Relaxed structures: WTeSe on PbI2

In the stack, the two sheets are strained by up to about 3% to share a cell.

The stack (I8Pb4Se7Te7W7), relaxed in r2SCAN+rVV10:
33
Lattice="9.0893 0 0 -4.5446 7.8715 0 0 0 24.8879" pbc="T T F"
I 0 2.623 6.994
I 4.544 2.624 6.993
I -2.272 6.56 6.994
I 2.272 6.56 6.994
Pb 0 0.001 8.886
Pb 4.545 0 8.885
Pb -2.272 3.936 8.886
Pb 2.273 3.935 8.885
I 2.272 1.315 10.777
I 6.82 1.313 10.776
I -0.004 5.246 10.763
I 4.545 5.246 10.778
Se 5.5 0.919 14.423
Se -0.338 2.045 14.417
Se 2.907 3.17 14.418
Se 6.155 4.292 14.418
Se 0.311 5.419 14.435
Se 3.555 6.545 14.42
Se -2.287 7.662 14.422
W 0.309 0.17 16.029
W 3.555 1.295 16.03
W 6.803 2.418 16.029
W 0.961 3.542 16.032
W 4.206 4.668 16.029
W -1.639 5.791 16.034
W 1.609 6.919 16.034
Te 5.504 0.92 17.882
Te -0.339 2.044 17.882
Te 2.907 3.169 17.881
Te 6.153 4.292 17.881
Te 0.31 5.418 17.884
Te 3.557 6.542 17.881
Te -2.288 7.667 17.882
